Relaxed structures from a DFT study of the aqueous equilibrium [Cr(HO2)(H2O)5]²⁺ ⇌ [Cr(HO2)(OH)(H2O)4]⁺ + H⁺; ligand, in any protonation state: peroxide

They can include metastable forms and fragments. Learned potentials proposed many of the starting structures.

A dissolved species (1 Cr, 11 H and 7 O atoms, charge +2, quartet), relaxed in B3LYP-D4 in a continuum of water:
19
pbc="F F F"
Cr -0.119 0.183 -0.081
O -0.968 -2.054 -1.527
O -0.82 -0.627 -1.629
O -0.526 -1.457 1.008
O 0.229 1.856 -1.169
O -1.931 0.972 0.362
O 1.742 -0.446 -0.534
O 0.605 1.114 1.613
H -0.173 -2.393 -1.982
H 0.184 -1.807 1.574
H -0.748 -2.159 0.353
H -0.12 2.696 -0.824
H 1.147 2.024 -1.447
H -2.137 1.096 1.305
H -2.698 0.525 -0.036
H 1.81 -1.24 -1.094
H 2.365 -0.569 0.204
H 1.359 1.722 1.513
H 0.798 0.564 2.391

A dissolved species (1 Cr, 11 H and 7 O atoms, charge +2, quartet), relaxed in B3LYP-D4 in a continuum of water:
19
pbc="F F F"
Cr 0.091 -0.129 -0.024
O -1.293 -0.045 -2.423
O -0.639 -0.968 -1.538
O -0.291 -1.787 1.068
O 0.394 1.551 -1.089
O -1.705 0.591 0.574
O 1.936 -0.782 -0.549
O 1.003 0.685 1.642
H -2.214 -0.035 -2.099
H 0.371 -2.042 1.735
H -0.518 -2.596 0.575
H -0.221 1.538 -1.854
H 0.283 2.407 -0.639
H -1.805 1.557 0.629
H -2.073 0.225 1.398
H 1.975 -1.368 -1.325
H 2.479 -1.202 0.141
H 1.792 1.238 1.509
H 0.436 1.162 2.272

A dissolved species (1 Cr, 11 H and 7 O atoms, charge +2, quartet), relaxed in B3LYP-D4 in a continuum of water:
19
pbc="F F F"
Cr 0.003 -0.128 -0.178
O 0.894 2.337 -1.064
O 0.25 1.144 -1.541
O 1.046 -1.547 -1.188
O -1.665 -0.758 -1.125
O -0.315 -1.578 1.266
O 1.706 0.469 0.699
O -1.085 1.157 0.946
H 0.149 2.895 -0.771
H 1.984 -1.344 -1.35
H 0.673 -1.816 -2.046
H -2.212 -0.084 -1.565
H -2.271 -1.339 -0.632
H 0.328 -2.305 1.325
H -0.489 -1.286 2.177
H 1.892 1.394 0.431
H 1.771 0.425 1.669
H -0.672 1.491 1.762
H -1.985 0.873 1.186

A dissolved species (1 Cr, 11 H and 7 O atoms, charge +2, quartet), relaxed in B3LYP-D4 in a continuum of water:
19
pbc="F F F"
Cr 0.185 -0.012 0.12
O 0.899 1.707 -0.148
O -0.118 2.678 -0.443
O 1.875 -0.8 -0.645
O -0.688 -0.028 -1.706
O -1.454 0.805 0.938
O -0.519 -1.936 0.418
O 1.001 -0.165 1.972
H -0.198 2.634 -1.415
H 1.86 -1.733 -0.92
H 2.318 -0.3 -1.353
H -1.661 -0.012 -1.732
H -0.404 -0.723 -2.325
H -1.559 1.711 0.574
H -2.305 0.344 0.839
H -1.273 -2.236 -0.117
H -0.694 -2.222 1.331
H 0.765 0.537 2.604
H 1.97 -0.249 2.008

A dissolved species with 12 outer waters (1 Cr, 35 H and 19 O atoms, charge +2, quartet), relaxed in B3LYP-D4 in a continuum of water:
55
pbc="F F F"
Cr 0.568 0.272 -0.925
O -1.143 -0.634 -3.008
O 0.034 0.162 -2.754
O -1.063 -0.731 -0.297
O 2.159 1.305 -1.588
O -0.519 1.984 -0.679
O 1.625 -1.425 -1.142
O 1.235 0.507 0.986
H -0.765 -1.548 -3.106
H -0.975 -1.436 0.4
H -1.535 -1.097 -1.069
H 2.089 2.285 -1.435
H 3.05 1.001 -1.236
H -0.962 2.04 0.223
H -1.281 1.973 -1.319
H 1.212 -2.012 -1.831
H 1.738 -1.994 -0.332
H 2.096 0.081 1.239
H 0.608 0.346 1.74
O -4.104 1.219 0.158
H -3.69 1.269 -0.735
H -4.339 0.286 0.276
O -0.583 0.124 2.927
H -1.178 0.83 2.552
H -0.368 0.39 3.833
O 1.875 -2.91 1.082
H 0.966 -2.836 1.461
H 2.066 -3.857 0.997
O -1.913 2.004 1.574
H -2.767 1.719 1.156
H -2.077 2.889 1.98
O -2.705 1.534 -2.216
H -3.044 2.093 -2.932
H -2.388 0.71 -2.641
O 0.2 -2.958 -2.827
H 0.55 -3.534 -3.523
H -0.215 -3.549 -2.145
O 4.476 0.489 -0.613
H 4.234 -0.05 0.176
H 4.929 -0.122 -1.214
O 1.49 3.876 -1.161
H 0.641 3.463 -0.896
H 1.843 4.273 -0.35
O 3.498 -0.805 1.606
H 3.879 -0.731 2.494
H 3.061 -1.688 1.555
O -2.363 4.477 2.674
H -2.317 4.492 3.643
H -1.712 5.139 2.39
O -0.846 -4.341 -0.748
H -1.81 -4.449 -0.781
H -0.69 -3.757 0.013
O -0.695 -2.328 1.812
H -0.703 -1.519 2.383
H -1.375 -2.92 2.17

A dissolved species (1 Cr, 10 H and 7 O atoms, charge +1, quartet), relaxed in B3LYP-D4 in a continuum of water:
18
pbc="F F F"
Cr 0.151 0.039 -0.278
O -2.402 -0.958 -0.843
O -1.186 -0.546 -1.51
O -0.691 -1.156 1.201
O -1.049 1.59 0.328
O 1.344 -1.569 -0.753
O 1.549 0.639 1.168
O 1.015 1.094 -1.566
H 0.515 1.19 -2.391
H 2.228 -1.342 -1.086
H -1.604 -1.332 0.886
H 2.134 -0.059 1.508
H -0.825 2.445 -0.078
H -2.927 -0.137 -0.811
H 1.477 -2.23 -0.052
H -1.1 1.751 1.286
H 2.135 1.365 0.895
H -0.766 -0.786 2.097

A dissolved species (1 Cr, 8 H and 6 O atoms, charge +1, quartet), relaxed in B3LYP-D4 in a continuum of water:
15
pbc="F F F"
Cr 0.245 0.418 0.039
O 0.836 2.189 0.049
O 1.931 1.224 -0.013
O -1.833 0.288 0.123
O 0.036 0.429 -1.998
O 0.397 -1.664 0.033
O 0.201 0.353 2.087
H -0.372 -2.169 -0.28
H 0.411 -0.506 2.493
H -2.239 -0.121 0.905
H 0.584 1.082 -2.467
H -2.309 -0.057 -0.65
H 1.172 -2.056 -0.404
H 0.762 1.009 2.534
H 0.178 -0.421 -2.451

A dissolved species (1 Cr, 10 H and 7 O atoms, charge +1, quartet), relaxed in B3LYP-D4 in a continuum of water:
18
pbc="F F F"
Cr 0.218 -0.007 -0.307
O -2.299 -1.008 -0.986
O -1.046 -0.625 -1.6
O -0.693 -1.191 1.14
O -1.027 1.54 0.212
O 1.44 -1.619 -0.706
O 1.593 0.579 1.169
O 1.147 1.041 -1.551
H 0.656 1.202 -2.371
H 2.298 -1.384 -1.099
H -1.589 -1.371 0.78
H 2.088 1.391 0.972
H -1.379 1.528 1.118
H -2.818 -0.183 -1.003
H 1.639 -2.191 0.055
H -0.659 2.43 0.075
H 1.246 0.692 2.07
H -0.815 -0.825 2.032

A dissolved species (1 Cr, 10 H and 7 O atoms, charge +1, quartet), relaxed in B3LYP-D4 in a continuum of water:
18
pbc="F F F"
Cr -0.028 0.005 -0.069
O 1.122 2.13 -1.523
O -0.158 1.582 -1.105
O -0.036 -1.768 1.023
O -2.085 -0.288 -0.299
O 1.844 0.199 0.124
O 0.215 -1.125 -1.755
O -0.48 1.023 1.64
H -0.851 -1.991 1.505
H 0.695 -1.893 1.651
H -2.394 -0.446 -1.207
H -2.659 0.408 0.062
H 1.744 1.588 -0.969
H 2.116 0.492 1.008
H 0.777 -1.914 -1.659
H 0.559 -0.641 -2.525
H -0.26 1.97 1.628
H -0.119 0.668 2.471

A dissolved species with 12 outer waters (1 Cr, 34 H and 19 O atoms, charge +1, quartet), relaxed in B3LYP-D4 in a continuum of water:
54
pbc="F F F"
Cr -0.151 0.426 0.544
O 1.177 2.856 -0.143
O -0.06 2.129 -0.373
O -0.421 -1.363 1.518
O -2.034 0.234 -0.22
O 1.662 0.686 1.186
O 0.547 -0.539 -1.057
O -0.975 1.393 2.118
H -0.718 -2.103 0.915
H 0.329 -1.731 2.072
H -2.149 -0.467 -0.916
H -2.778 0.132 0.437
H 1.708 2.153 0.337
H 1.681 0.965 2.115
H 0.987 -1.43 -0.948
H 1.033 -0.073 -1.79
H -0.547 2.252 2.386
H -1.284 0.881 2.897
O 1.714 -2.898 -0.723
H 2.289 -2.579 0.009
H 0.932 -3.314 -0.315
O -2.132 -0.593 3.554
H -2.113 -1.022 4.422
H -1.557 -1.123 2.96
O 1.509 -2.355 3.047
H 1.456 -3.321 3.094
H 2.276 -2.16 2.454
O -1.098 -3.264 -0.215
H -1.775 -3.904 0.05
H -1.482 -2.765 -0.975
O 0.217 3.764 2.348
H 0.94 3.865 2.985
H 0.658 3.641 1.477
O 1.812 0.463 -3.18
H 2.695 0.076 -3.278
H 1.95 1.442 -3.097
O -2.163 -1.617 -2.178
H -1.688 -1.086 -2.877
H -3.032 -1.831 -2.548
O -0.916 -0.013 -3.961
H -1.066 0.893 -3.591
H 0.054 -0.102 -3.885
O 3.182 -1.476 1.133
H 4.127 -1.265 1.155
H 2.683 -0.604 1.109
O -1.025 2.518 -2.858
H -0.289 2.956 -3.316
H -0.667 2.374 -1.942
O -3.985 0.029 1.609
H -3.485 -0.254 2.408
H -4.62 -0.683 1.438
O 1.976 3.135 -2.761
H 1.771 3.119 -1.795
H 2.846 3.553 -2.836
